Relaxed structures: R-3c Ga2O3(0001) on Fm-3m Na2Te(111)

1 cell of Ga2O3(0001) on 1 of Na2Te(111), with [2-1-10] along [10-1]; the film is strained by +2.5% and +2.5% in the plane and −1.6% along its normal. The learned potential PET-MAD placed the film on the substrate, for up to three pairs of terminations. DFT then relaxed up to 6 Å on each side of the interface, with the rest of the substrate held and the rest of the film rigid, and the same atoms of each slab alone.

The strained slab of R-3c Ga2O3(0001) alone (16 Ga and 24 O atoms), relaxed in r2SCAN+rVV10:
40
Lattice="5.1078 0 0 -2.5539 4.4234 0 0 0 28.8" pbc="T T F"
O 1.797 0.034 6.7
O 4.17 1.491 6.699
O 1.72 2.819 6.699
Ga 2.563 4.397 6.664
Ga 0.008 2.922 7.529
Ga 2.562 1.448 7.898
O 0.797 1.553 8.883
O -1.571 2.925 8.883
O 0.8 4.289 8.883
Ga 2.562 4.397 9.735
Ga 0.008 2.922 10.292
O -0.761 1.321 11.102
O 1.78 3.058 11.103
O -0.994 4.389 11.103
Ga 2.562 1.448 11.889
Ga 2.562 4.397 12.503
O 3.336 0.107 13.297
O 1.013 1.448 13.297
O 3.337 2.789 13.298
Ga 0.009 2.922 14.091
Ga 2.562 1.448 14.704
O -0.767 1.582 15.5
O 1.557 2.921 15.499
O -0.765 4.264 15.499
Ga 2.562 4.397 16.292
Ga 0.008 2.922 16.906
O 0.783 1.314 17.701
O 3.336 3.056 17.7
O 1.013 4.397 17.7
Ga 2.562 1.448 18.505
Ga 2.562 4.397 19.077
O 1.774 0.083 19.918
O 4.14 1.448 19.918
O 1.774 2.814 19.919
Ga 0.008 2.922 20.9
Ga 2.563 1.447 21.27
O 0.85 1.551 22.108
O -1.6 2.878 22.107
O 0.775 4.335 22.107
Ga 2.563 4.396 22.188
